Relaxed crystal structures

AgZn2AlS4 (I-42m), relaxed in r2SCAN+rVV10:
{"group": "I-42m", "cell": {"a": 5.516, "c": 10.588}, "sites": [["Ag", "2a", 0, 0, 0], ["Zn", "4d", 0, 0.5, 0.25], ["Al", "2b", 0, 0, 0.5], ["S", "8i", 0.2297, 0.2297, 0.3711]]}

GaAl2P3 (P3m1), relaxed in r2SCAN+rVV10:
{"group": "P3m1", "cell": {"a": 3.862, "c": 9.451}, "sites": [["Ga", "1a", 0, 0, 0], ["P", "1a", 0, 0, 0.2497], ["Al", "1b", "1/3", "2/3", 0.3326], ["P", "1b", "1/3", "2/3", 0.5834], ["Al", "1c", "2/3", "1/3", 0.6668], ["P", "1c", "2/3", "1/3", 0.9168]]}
